Relaxed structures from a DFT study of these cases:
- a 2-atom Au cluster on bare α-Al2O3(0001)
- a single Au adatom on bare α-Al2O3(0001)
- a 3-atom Au cluster on bare α-Al2O3(0001)
- a 4-atom Au cluster on bare α-Al2O3(0001)
- a 5-atom Au cluster on bare α-Al2O3(0001)
- a 6-atom Au cluster on bare α-Al2O3(0001)

They can include metastable forms and reference structures, such as a clean host or a free molecule. Learned potentials proposed many of the starting structures, and made any amorphous part.

A slab (Al56Au6O84), relaxed in r2SCAN+rVV10 with the first 35 atoms held:
146
Lattice="12.5758 0 0 -6.2879 10.891 0 0 0 25.3" pbc="T T F"
Al 0.001 0 2
Al 8.085 1.556 2
Al 3.594 3.112 2
Al -0.897 4.668 2
Al 7.187 6.224 2
Al 2.696 7.78 2
Al -1.796 9.336 2
O 11.002 0.59 2.137
O 1.299 1.069 2.137
O 3.871 1.453 2.137
O 6.511 2.146 2.137
O 9.383 2.625 2.137
O -0.621 3.009 2.137
O 2.019 3.702 2.137
O 4.892 4.181 2.137
O 7.464 4.565 2.137
O -2.472 5.258 2.137
O 0.401 5.737 2.137
O 2.972 6.121 2.137
O 5.612 6.814 2.137
O -4.091 7.293 2.137
O -1.519 7.677 2.137
O 1.121 8.369 2.137
O 3.994 8.848 2.137
O 6.565 9.233 2.137
O -3.37 9.925 2.137
O -0.498 10.404 2.137
O 2.074 10.789 2.137
Al 5.39 1.038 3.002
Al 0.899 2.593 3.002
Al 8.984 4.149 3.002
Al 4.492 5.705 3.002
Al 0.001 7.261 3.002
Al -4.49 8.817 3.002
Al 3.594 10.373 3.002
Al 2.694 0.521 3.283
Al 10.779 2.074 3.282
Al 6.29 3.63 3.281
Al 1.797 5.183 3.282
Al -2.697 6.739 3.284
Al 5.392 8.3 3.284
Al 0.902 9.858 3.278
O 4.27 0.069 4.279
O 6.784 0.559 4.264
O 9.597 0.927 4.262
O -0.21 1.623 4.28
O 2.293 2.12 4.277
O 5.096 2.495 4.277
O 7.872 3.18 4.266
O 10.386 3.673 4.276
O 0.606 4.059 4.293
O 3.377 4.73 4.281
O 5.888 5.231 4.282
O 8.699 5.605 4.281
O -1.107 6.29 4.288
O 1.408 6.789 4.284
O 4.212 7.152 4.278
O 6.977 7.837 4.293
O -3.073 8.332 4.304
O -0.295 8.705 4.284
O 2.474 9.385 4.281
O 4.997 9.89 4.282
O -4.774 10.262 4.288
Al 8.088 1.558 5.143
Al 0 0.004 5.179
Al 3.584 3.109 5.172
Al -0.916 4.662 5.193
Al 7.191 6.214 5.184
Al 2.719 7.775 5.179
Al -1.794 9.363 5.178
Al 0.006 7.254 5.52
Al 5.387 1.048 5.599
Al 0.893 2.598 5.589
Al 8.986 4.144 5.608
Al 4.493 5.704 5.574
Al -4.49 8.806 5.594
Al 3.6 10.375 5.603
O 8.352 0.114 6.42
O 6.695 2.051 6.424
O 9.204 2.506 6.44
O -0.695 10.289 6.448
O 11.192 0.481 6.46
O 1.119 0.978 6.482
O 3.872 1.674 6.469
O -0.612 3.226 6.483
O 2.191 3.596 6.479
O 4.709 4.091 6.483
O 7.457 4.786 6.455
O -2.29 5.143 6.464
O 0.218 5.697 6.524
O 2.996 6.324 6.481
O 5.768 6.684 6.516
O 8.307 7.189 6.501
O 1.248 8.244 6.505
O 3.793 8.738 6.462
O 6.574 9.431 6.487
O -3.182 9.794 6.481
O -1.416 7.843 6.595
Al 6.308 3.615 7.404
Al 0.905 9.905 7.396
Al 2.699 0.524 7.479
Al 10.755 2.062 7.48
Al 1.802 5.185 7.506
Al -2.713 6.692 7.537
Al 5.376 8.312 7.494
Al 8.095 1.559 7.701
Al 12.553 0 7.762
Al 3.593 3.101 7.753
Al -0.935 4.64 7.794
Al 7.195 6.198 7.781
Al 2.7 7.801 7.773
Al -1.799 9.358 7.789
Al -0.029 7.247 8.258
O 6.905 0.486 8.516
O 7.71 3.102 8.54
O 9.583 1.109 8.594
O -0.413 1.521 8.631
O 2.477 2.004 8.635
O 5.133 2.675 8.6
O 10.516 3.537 8.615
O 0.616 4.24 8.621
O 3.202 4.626 8.628
O 8.696 5.751 8.643
O -1.308 6.174 8.631
O 1.56 6.691 8.587
O 4.206 7.382 8.648
O 6.779 7.733 8.638
O -2.921 8.228 8.637
O 2.305 9.367 8.557
O 5.134 9.795 8.616
O -4.774 10.474 8.618
O -2.189 10.882 8.607
O 6.062 5.08 8.66
Al 4.488 5.718 8.666
Al -4.502 8.812 8.748
O -0.243 8.933 8.664
Al 0.893 2.583 8.759
Al 5.369 1.03 9.082
Al 8.987 4.121 9.11
Al 3.596 10.389 9.093
Au 0.801 9.859 10.605
Au 6.408 3.17 10.718
Au 8.153 1.302 11.495
Au 5.394 0.835 11.601
Au 8.842 3.871 11.625
Au 3.348 10.047 11.589

A slab (Al56Au6O84), relaxed in r2SCAN+rVV10 with the first 35 atoms held:
146
Lattice="12.5758 0 0 -6.2879 10.891 0 0 0 25.3" pbc="T T F"
Al 0.001 0 2
Al 8.085 1.556 2
Al 3.594 3.112 2
Al -0.897 4.668 2
Al 7.187 6.224 2
Al 2.696 7.78 2
Al -1.796 9.336 2
O 11.002 0.59 2.137
O 1.299 1.069 2.137
O 3.871 1.453 2.137
O 6.511 2.146 2.137
O 9.383 2.625 2.137
O -0.621 3.009 2.137
O 2.019 3.702 2.137
O 4.892 4.181 2.137
O 7.464 4.565 2.137
O -2.472 5.258 2.137
O 0.401 5.737 2.137
O 2.972 6.121 2.137
O 5.612 6.814 2.137
O -4.091 7.293 2.137
O -1.519 7.677 2.137
O 1.121 8.369 2.137
O 3.994 8.848 2.137
O 6.565 9.233 2.137
O -3.37 9.925 2.137
O -0.498 10.404 2.137
O 2.074 10.789 2.137
Al 5.39 1.038 3.002
Al 0.899 2.593 3.002
Al 8.984 4.149 3.002
Al 4.492 5.705 3.002
Al 0.001 7.261 3.002
Al -4.49 8.817 3.002
Al 3.594 10.373 3.002
Al 2.691 0.518 3.279
Al 10.781 2.076 3.281
Al 6.292 3.633 3.282
Al 1.794 5.19 3.283
Al -2.692 6.74 3.281
Al 5.391 8.298 3.281
Al 0.9 9.85 3.281
O 4.288 0.061 4.277
O 6.794 0.567 4.289
O 9.597 0.934 4.279
O -0.211 1.617 4.276
O 2.316 2.115 4.292
O 5.095 2.491 4.288
O 7.861 3.16 4.293
O 10.384 3.669 4.28
O 0.615 4.038 4.276
O 3.376 4.736 4.284
O 5.89 5.229 4.28
O 8.692 5.591 4.272
O -1.11 6.288 4.275
O 1.407 6.789 4.284
O 4.2 7.158 4.288
O 6.967 7.838 4.276
O -3.099 8.336 4.267
O -0.286 8.733 4.287
O 2.484 9.403 4.276
O 4.992 9.898 4.275
O -4.777 10.27 4.271
Al 8.105 1.543 5.195
Al 3.59 3.136 5.193
Al -0.894 4.671 5.178
Al 7.194 6.221 5.169
Al 2.688 7.791 5.183
Al -1.819 9.317 5.163
Al -6.286 10.89 5.163
Al 5.392 1.035 5.511
Al 0.898 2.595 5.583
Al 8.983 4.148 5.588
Al 4.488 5.712 5.579
Al 0.008 7.263 5.62
Al -4.488 8.811 5.606
Al 3.596 10.374 5.582
O 0.224 5.618 6.45
O -1.518 7.912 6.431
O 6.556 9.447 6.435
O -3.175 9.827 6.436
O 8.391 0.101 6.487
O 11.175 0.473 6.483
O 1.115 0.971 6.464
O 3.93 1.618 6.531
O 6.631 2.002 6.533
O 9.186 2.524 6.48
O -0.607 3.21 6.479
O 2.202 3.569 6.491
O 4.697 4.103 6.484
O 7.467 4.77 6.475
O -2.301 5.145 6.469
O 3 6.329 6.517
O 5.779 6.706 6.482
O 8.292 7.175 6.451
O 1.319 8.274 6.463
O 3.813 8.754 6.485
O -0.683 10.395 6.564
Al 2.663 0.478 7.448
Al 5.405 8.315 7.392
Al 10.791 2.083 7.477
Al 6.29 3.655 7.505
Al 1.769 5.206 7.503
Al -2.68 6.75 7.47
Al 0.911 9.823 7.539
Al 7.212 6.241 7.746
Al -6.278 10.875 7.743
Al 8.108 1.55 7.796
Al 3.582 3.11 7.795
Al -0.893 4.703 7.76
Al 2.661 7.772 7.776
Al -1.791 9.28 7.752
Al 5.429 1.043 8.208
O -2.968 8.222 8.549
O 6.978 0.437 8.615
O 9.631 1.15 8.642
O -0.392 1.503 8.621
O 2.459 1.97 8.626
O 5.121 2.691 8.593
O 7.703 3.096 8.619
O -2.008 3.569 8.617
O 0.615 4.247 8.632
O 3.171 4.632 8.65
O 6.079 5.146 8.624
O 8.71 5.818 8.632
O -1.277 6.233 8.575
O 1.531 6.684 8.616
O 6.811 7.796 8.597
O -0.277 8.862 8.605
O 5.167 9.763 8.613
O -4.766 10.416 8.566
O -2.179 10.868 8.622
Al 4.484 5.681 8.736
O 4.24 7.369 8.655
O 2.316 9.29 8.658
Al 0.89 2.588 8.769
Al 8.998 4.163 8.8
Al 3.596 10.381 8.767
Al -0.017 7.249 9.19
Al -4.456 8.819 9.16
Au 5.579 7.956 10.605
Au -2.898 10.326 10.656
Au 0.183 6.846 11.616
Au -2.041 8.084 11.656
Au -4.649 8.717 11.777
Au 5.698 8.071 13.125

A slab (Al56Au6O84), relaxed in r2SCAN+rVV10 with the first 35 atoms held:
146
Lattice="12.5758 0 0 -6.2879 10.891 0 0 0 25.3" pbc="T T F"
Al 0.001 0 2
Al 8.085 1.556 2
Al 3.594 3.112 2
Al -0.897 4.668 2
Al 7.187 6.224 2
Al 2.696 7.78 2
Al -1.796 9.336 2
O 11.002 0.59 2.137
O 1.299 1.069 2.137
O 3.871 1.453 2.137
O 6.511 2.146 2.137
O 9.383 2.625 2.137
O -0.621 3.009 2.137
O 2.019 3.702 2.137
O 4.892 4.181 2.137
O 7.464 4.565 2.137
O -2.472 5.258 2.137
O 0.401 5.737 2.137
O 2.972 6.121 2.137
O 5.612 6.814 2.137
O -4.091 7.293 2.137
O -1.519 7.677 2.137
O 1.121 8.369 2.137
O 3.994 8.848 2.137
O 6.565 9.233 2.137
O -3.37 9.925 2.137
O -0.498 10.404 2.137
O 2.074 10.789 2.137
Al 5.39 1.038 3.002
Al 0.899 2.593 3.002
Al 8.984 4.149 3.002
Al 4.492 5.705 3.002
Al 0.001 7.261 3.002
Al -4.49 8.817 3.002
Al 3.594 10.373 3.002
Al 2.696 0.515 3.279
Al 10.778 2.072 3.285
Al 6.288 3.629 3.288
Al 1.798 5.19 3.289
Al -2.691 6.745 3.28
Al 5.39 8.299 3.288
Al 0.899 9.854 3.282
O 4.276 0.074 4.252
O 6.799 0.566 4.269
O 9.591 0.946 4.293
O -0.215 1.615 4.282
O 2.299 2.129 4.284
O 5.11 2.496 4.278
O 7.878 3.177 4.286
O 10.399 3.672 4.295
O 0.616 4.04 4.285
O 3.374 4.72 4.312
O 5.904 5.22 4.312
O 8.688 5.591 4.285
O -1.116 6.271 4.275
O 1.407 6.778 4.284
O 4.206 7.151 4.3
O 6.962 7.846 4.28
O -3.101 8.336 4.252
O -0.279 8.706 4.254
O 2.489 9.4 4.284
O 4.985 9.895 4.28
O -4.793 10.282 4.277
Al -1.798 9.335 5.119
Al 8.069 1.554 5.189
Al 3.616 3.096 5.193
Al -0.876 4.679 5.199
Al 7.189 6.248 5.188
Al 2.693 7.779 5.19
Al 6.27 10.879 5.183
Al 0.9 2.591 5.526
Al 8.99 4.144 5.529
Al 5.39 1.038 5.606
Al 4.488 5.698 5.619
Al 0.007 7.264 5.608
Al -4.496 8.822 5.606
Al 3.593 10.372 5.59
O 3.862 1.684 6.446
O 8.287 7.171 6.443
O -1.537 7.886 6.387
O -3.184 9.838 6.385
O -0.671 10.286 6.387
O 8.372 0.105 6.486
O 11.168 0.473 6.482
O 1.125 1.017 6.505
O 6.693 2.028 6.465
O 9.201 2.575 6.522
O -0.558 3.191 6.516
O 4.698 4.071 6.512
O -2.332 5.13 6.505
O 0.198 5.637 6.468
O 2.972 6.324 6.511
O 5.8 6.691 6.503
O 1.329 8.27 6.452
O 3.807 8.772 6.529
O 6.564 9.459 6.466
O 2.118 3.539 6.594
O 7.56 4.728 6.596
Al 2.733 0.484 7.406
Al -2.685 6.797 7.406
Al 0.856 9.85 7.396
Al 10.783 2.066 7.527
Al 5.416 8.305 7.516
Al 6.265 3.58 7.554
Al 1.766 5.23 7.555
Al -1.793 9.337 7.659
Al 8.043 1.533 7.791
Al 3.62 3.087 7.815
Al -0.895 4.71 7.816
Al 7.187 6.264 7.807
Al 2.669 7.775 7.788
Al -6.27 10.873 7.777
Al 0.897 2.628 8.269
Al 8.944 4.133 8.277
O -2.959 8.267 8.468
O -0.278 8.873 8.471
O -2.147 10.876 8.473
O 6.914 0.418 8.605
O 9.587 1.127 8.626
O -0.375 1.526 8.593
O 7.669 3.056 8.635
O -2.044 3.579 8.583
O 0.615 4.272 8.64
O 6.06 5.122 8.643
O -1.294 6.26 8.594
O 4.21 7.368 8.646
O -4.732 10.44 8.58
O 2.457 1.97 8.66
O 5.111 2.617 8.671
O 3.199 4.636 8.651
O 8.735 5.816 8.66
O 1.514 6.72 8.662
O 6.838 7.793 8.65
O 2.281 9.32 8.694
O 5.191 9.78 8.656
Al 3.621 10.373 8.749
Al 4.488 5.71 8.835
Al -4.439 8.829 9.145
Al 5.368 0.976 9.166
Al -0.039 7.312 9.158
Au 2.659 0.693 10.657
Au -2.914 6.659 10.666
Au 0.976 9.749 10.709
Au -0.838 8.01 11.49
Au -3.484 9.105 11.486
Au -1.238 10.886 11.498

A slab (Al56Au6O84), relaxed in r2SCAN+rVV10 with the first 35 atoms held:
146
Lattice="12.5758 0 0 -6.2879 10.891 0 0 0 25.3" pbc="T T F"
Al 0.001 0 2
Al 8.085 1.556 2
Al 3.594 3.112 2
Al -0.897 4.668 2
Al 7.187 6.224 2
Al 2.696 7.78 2
Al -1.796 9.336 2
O 11.002 0.59 2.137
O 1.299 1.069 2.137
O 3.871 1.453 2.137
O 6.511 2.146 2.137
O 9.383 2.625 2.137
O -0.621 3.009 2.137
O 2.019 3.702 2.137
O 4.892 4.181 2.137
O 7.464 4.565 2.137
O -2.472 5.258 2.137
O 0.401 5.737 2.137
O 2.972 6.121 2.137
O 5.612 6.814 2.137
O -4.091 7.293 2.137
O -1.519 7.677 2.137
O 1.121 8.369 2.137
O 3.994 8.848 2.137
O 6.565 9.233 2.137
O -3.37 9.925 2.137
O -0.498 10.404 2.137
O 2.074 10.789 2.137
Al 5.39 1.038 3.002
Al 0.899 2.593 3.002
Al 8.984 4.149 3.002
Al 4.492 5.705 3.002
Al 0.001 7.261 3.002
Al -4.49 8.817 3.002
Al 3.594 10.373 3.002
Al 2.696 0.52 3.285
Al 10.78 2.074 3.283
Al 6.288 3.63 3.283
Al 1.798 5.184 3.283
Al -2.696 6.741 3.285
Al 5.392 8.3 3.284
Al 0.9 9.856 3.281
O 4.273 0.064 4.28
O 6.785 0.561 4.271
O 9.598 0.935 4.271
O -0.212 1.621 4.28
O 2.294 2.12 4.276
O 5.1 2.494 4.279
O 7.874 3.18 4.274
O 10.384 3.671 4.283
O 0.607 4.052 4.288
O 3.377 4.73 4.281
O 5.894 5.23 4.283
O 8.697 5.603 4.285
O -1.111 6.286 4.287
O 1.404 6.783 4.283
O 4.208 7.152 4.276
O 6.975 7.839 4.287
O -3.081 8.335 4.295
O -0.291 8.706 4.281
O 2.478 9.392 4.278
O 4.998 9.895 4.282
O -4.777 10.266 4.286
Al 8.085 1.558 5.144
Al 0.001 0.006 5.181
Al 3.586 3.108 5.174
Al -0.906 4.663 5.182
Al 7.189 6.22 5.18
Al 2.707 7.778 5.168
Al -1.793 9.347 5.177
Al 5.386 1.047 5.607
Al 0.896 2.593 5.588
Al 8.985 4.147 5.602
Al 4.492 5.707 5.577
Al 0.003 7.254 5.557
Al -4.491 8.816 5.588
Al 3.606 10.372 5.602
O 8.359 0.116 6.42
O 6.706 2.059 6.442
O -0.685 10.286 6.449
O 11.187 0.485 6.465
O 1.116 0.979 6.487
O 3.865 1.671 6.458
O 9.198 2.524 6.482
O -0.612 3.217 6.486
O 2.189 3.589 6.482
O 4.702 4.092 6.472
O 7.466 4.769 6.478
O -2.292 5.146 6.473
O 0.219 5.664 6.503
O 2.99 6.326 6.479
O 5.779 6.694 6.496
O 8.304 7.196 6.49
O -1.46 7.869 6.543
O 1.271 8.25 6.484
O 3.806 8.732 6.455
O 6.576 9.436 6.487
O -3.19 9.803 6.483
Al 6.262 3.621 7.423
Al 0.906 9.89 7.389
Al 2.707 0.525 7.483
Al 10.765 2.053 7.49
Al 1.811 5.178 7.485
Al -2.699 6.729 7.493
Al 5.38 8.312 7.486
Al 8.097 1.525 7.699
Al 2.708 7.795 7.746
Al 3.607 3.089 7.762
Al -0.908 4.648 7.763
Al 7.186 6.212 7.764
Al -1.792 9.368 7.775
Al 6.272 10.89 7.764
O 6.912 0.473 8.525
Al -0.009 7.241 8.532
O 2.306 9.356 8.536
O 9.581 1.108 8.62
O -0.408 1.522 8.636
O 2.478 2.002 8.637
O 5.141 2.668 8.59
O 7.71 3.091 8.609
O -2.024 3.545 8.631
O 0.624 4.248 8.622
O 3.205 4.625 8.622
O 6.071 5.092 8.631
O 8.703 5.798 8.634
O -1.312 6.17 8.633
O 1.586 6.684 8.609
O 4.21 7.371 8.646
O 6.784 7.744 8.63
O -2.907 8.235 8.629
O 5.133 9.794 8.614
O -4.771 10.475 8.623
O -2.175 10.888 8.605
Al 4.496 5.705 8.733
O -0.245 8.935 8.677
Al 0.898 2.588 8.756
Al -4.489 8.816 8.751
Al 9.03 4.178 8.988
Al 5.377 1.043 9.111
Al 3.59 10.374 9.094
Au 0.86 9.852 10.646
Au 7.576 2.965 10.734
Au 3.441 9.538 11.48
Au 5.636 1.003 11.585
Au 8.377 0.775 12.152
Au 8.328 3.192 13.163

A slab (Al56Au6O84), relaxed in r2SCAN+rVV10 with the first 35 atoms held:
146
Lattice="12.5758 0 0 -6.2879 10.891 0 0 0 25.3" pbc="T T F"
Al 0.001 0 2
Al 8.085 1.556 2
Al 3.594 3.112 2
Al -0.897 4.668 2
Al 7.187 6.224 2
Al 2.696 7.78 2
Al -1.796 9.336 2
O 11.002 0.59 2.137
O 1.299 1.069 2.137
O 3.871 1.453 2.137
O 6.511 2.146 2.137
O 9.383 2.625 2.137
O -0.621 3.009 2.137
O 2.019 3.702 2.137
O 4.892 4.181 2.137
O 7.464 4.565 2.137
O -2.472 5.258 2.137
O 0.401 5.737 2.137
O 2.972 6.121 2.137
O 5.612 6.814 2.137
O -4.091 7.293 2.137
O -1.519 7.677 2.137
O 1.121 8.369 2.137
O 3.994 8.848 2.137
O 6.565 9.233 2.137
O -3.37 9.925 2.137
O -0.498 10.404 2.137
O 2.074 10.789 2.137
Al 5.39 1.038 3.002
Al 0.899 2.593 3.002
Al 8.984 4.149 3.002
Al 4.492 5.705 3.002
Al 0.001 7.261 3.002
Al -4.49 8.817 3.002
Al 3.594 10.373 3.002
Al 2.697 0.524 3.29
Al 10.786 2.08 3.28
Al 6.285 3.633 3.286
Al 1.798 5.186 3.285
Al -2.693 6.738 3.279
Al 5.387 8.295 3.285
Al 0.897 9.851 3.286
O 4.272 0.045 4.314
O 6.805 0.549 4.312
O 9.585 0.926 4.285
O -0.222 1.602 4.283
O 2.305 2.109 4.282
O 5.103 2.476 4.293
O 7.86 3.18 4.28
O 10.373 3.668 4.255
O 0.615 4.036 4.256
O 3.384 4.736 4.28
O 5.883 5.231 4.273
O 8.681 5.615 4.278
O -1.114 6.295 4.258
O 1.406 6.789 4.271
O 4.2 7.177 4.295
O 6.972 7.841 4.278
O -3.09 8.352 4.286
O -0.277 8.717 4.277
O 2.491 9.401 4.289
O 5.012 9.901 4.299
O -4.771 10.263 4.288
Al -0.896 4.668 5.129
Al 0.029 0.01 5.211
Al 8.084 1.585 5.18
Al 3.592 3.116 5.189
Al 7.162 6.213 5.176
Al 2.675 7.772 5.197
Al -1.766 9.313 5.191
Al -4.491 8.814 5.519
Al 3.602 10.372 5.508
Al 5.379 1.027 5.616
Al 0.908 2.6 5.615
Al 8.974 4.154 5.603
Al 4.484 5.706 5.599
Al 0.01 7.251 5.61
O 9.186 2.507 6.45
O -0.639 3.224 6.404
O -2.29 5.159 6.392
O 0.231 5.615 6.405
O -1.527 7.906 6.443
O 11.123 0.462 6.526
O 1.09 0.967 6.473
O 3.868 1.646 6.511
O 6.699 2.018 6.491
O 2.219 3.599 6.45
O 4.714 4.084 6.486
O 7.457 4.793 6.464
O 2.981 6.351 6.482
O 5.783 6.705 6.472
O 8.311 7.242 6.497
O 1.3 8.259 6.468
O 3.816 8.832 6.544
O 6.635 9.414 6.521
O -0.694 10.29 6.517
O 8.47 0.062 6.603
O -3.283 9.749 6.614
Al 10.802 2.142 7.419
Al -2.664 6.706 7.37
Al 6.291 3.644 7.499
Al 1.775 5.178 7.465
Al 5.399 8.293 7.544
Al 2.662 0.57 7.566
Al 0.876 9.796 7.565
Al -0.884 4.663 7.678
Al 0.006 0.06 7.847
Al 8.067 1.597 7.785
Al 3.56 3.118 7.78
Al 7.175 6.211 7.767
Al 2.654 7.752 7.81
Al -1.77 9.308 7.821
Al -4.489 8.861 8.232
Al 3.567 10.341 8.159
O -2.066 3.603 8.518
O 0.612 4.235 8.532
O -1.266 6.218 8.454
O 6.954 0.457 8.639
O 9.628 1.14 8.642
O -0.391 1.617 8.597
O 5.106 2.702 8.632
O 7.716 3.122 8.634
O 3.183 4.649 8.628
O 6.063 5.12 8.648
O 8.724 5.769 8.562
O 1.533 6.65 8.625
O 4.207 7.35 8.632
O 6.823 7.755 8.592
O 2.289 9.294 8.629
O 5.143 9.811 8.59
O 2.412 2.054 8.66
O -2.936 8.184 8.665
O -0.283 8.834 8.685
O -4.771 10.496 8.651
O -2.191 10.853 8.658
Al 5.38 1.046 8.82
Al 4.485 5.7 8.818
Al 9 4.158 9.137
Al -0.012 7.181 9.125
Al 0.87 2.665 9.179
Au -2.774 6.81 10.527
Au 10.103 1.842 10.61
Au -0.434 5.833 11.334
Au -0.023 3.192 11.496
Au 9.709 4.46 11.608
Au 10.396 2.343 13.09

A slab (Al56Au6O84), relaxed in PBEsol with the first 35 atoms held:
146
Lattice="12.5758 0 0 -6.2879 10.891 0 0 0 25.3" pbc="T T F"
Al 0.001 0 2
Al 8.085 1.556 2
Al 3.594 3.112 2
Al -0.897 4.668 2
Al 7.187 6.224 2
Al 2.696 7.78 2
Al -1.796 9.336 2
O 11.002 0.59 2.137
O 1.299 1.069 2.137
O 3.871 1.453 2.137
O 6.511 2.146 2.137
O 9.383 2.625 2.137
O -0.621 3.009 2.137
O 2.019 3.702 2.137
O 4.892 4.181 2.137
O 7.464 4.565 2.137
O -2.472 5.258 2.137
O 0.401 5.737 2.137
O 2.972 6.121 2.137
O 5.612 6.814 2.137
O -4.091 7.293 2.137
O -1.519 7.677 2.137
O 1.121 8.369 2.137
O 3.994 8.848 2.137
O 6.565 9.233 2.137
O -3.37 9.925 2.137
O -0.498 10.404 2.137
O 2.074 10.789 2.137
Al 5.39 1.038 3.002
Al 0.899 2.593 3.002
Al 8.984 4.149 3.002
Al 4.492 5.705 3.002
Al 0.001 7.261 3.002
Al -4.49 8.817 3.002
Al 3.594 10.373 3.002
Al 2.696 0.515 3.29
Al 10.779 2.073 3.296
Al 6.288 3.629 3.299
Al 1.798 5.189 3.3
Al -2.691 6.745 3.29
Al 5.391 8.299 3.299
Al 0.897 9.855 3.291
O 4.276 0.077 4.259
O 6.804 0.565 4.28
O 9.591 0.946 4.303
O -0.219 1.612 4.295
O 2.297 2.126 4.293
O 5.113 2.497 4.289
O 7.876 3.181 4.294
O 10.398 3.67 4.303
O 0.618 4.038 4.293
O 3.372 4.723 4.324
O 5.902 5.221 4.324
O 8.69 5.592 4.293
O -1.117 6.27 4.284
O 1.405 6.773 4.292
O 4.206 7.157 4.318
O 6.96 7.848 4.289
O -3.103 8.334 4.259
O -0.274 8.704 4.26
O 2.489 9.4 4.294
O 4.983 9.893 4.292
O -4.792 10.282 4.285
Al -1.796 9.335 5.123
Al 8.07 1.562 5.206
Al 3.615 3.096 5.207
Al -0.876 4.675 5.212
Al 7.189 6.248 5.203
Al 2.685 7.777 5.203
Al 6.275 10.875 5.202
Al 0.899 2.589 5.541
Al 8.99 4.146 5.543
Al 5.391 1.039 5.621
Al 4.489 5.701 5.635
Al 0.004 7.26 5.623
Al -4.494 8.82 5.622
Al 3.592 10.375 5.581
O -1.542 7.884 6.394
O -3.181 9.843 6.393
O -0.666 10.282 6.394
O 8.383 0.096 6.516
O 11.155 0.465 6.514
O 1.125 1.015 6.526
O 3.862 1.686 6.463
O 6.697 2.028 6.485
O 9.2 2.576 6.534
O -0.563 3.191 6.529
O 4.701 4.073 6.535
O -2.332 5.131 6.526
O 0.2 5.633 6.487
O 2.973 6.328 6.535
O 5.798 6.696 6.528
O 8.287 7.168 6.46
O 1.33 8.266 6.465
O 6.569 9.459 6.485
O 2.117 3.535 6.618
O 7.56 4.731 6.618
O 3.803 8.803 6.583
Al 2.736 0.482 7.427
Al -2.682 6.796 7.425
Al 0.85 9.846 7.418
Al 10.784 2.071 7.558
Al 6.269 3.58 7.583
Al 1.764 5.226 7.584
Al 5.428 8.306 7.559
Al -1.794 9.336 7.669
Al 8.043 1.539 7.824
Al 3.625 3.083 7.843
Al -0.892 4.71 7.842
Al 7.192 6.267 7.836
Al 2.659 7.766 7.823
Al -6.261 10.87 7.816
Al 0.902 2.624 8.291
Al 8.949 4.136 8.298
O -2.96 8.267 8.482
O -0.283 8.867 8.482
Al 3.619 10.361 8.549
O -2.141 10.877 8.486
O 6.913 0.415 8.634
O 9.591 1.132 8.646
O -0.376 1.527 8.625
O -2.038 3.578 8.62
O -1.296 6.26 8.627
O -4.719 10.442 8.619
O 2.465 1.962 8.701
O 5.117 2.619 8.707
O 7.669 3.061 8.675
O 0.616 4.271 8.678
O 3.191 4.629 8.684
O 6.071 5.117 8.678
O 8.742 5.823 8.701
O 1.511 6.709 8.701
O 4.21 7.375 8.68
O 6.842 7.791 8.692
O 2.261 9.316 8.724
O 5.202 9.774 8.689
Al 4.49 5.708 8.827
Al 5.365 0.971 9.215
Al -0.041 7.318 9.21
Al -4.428 8.826 9.202
Au 2.716 0.694 10.659
Au -2.918 6.693 10.662
Au 0.987 9.713 10.688
Au -0.85 8.028 11.528
Au -3.454 9.124 11.533
Au -1.206 10.847 11.534
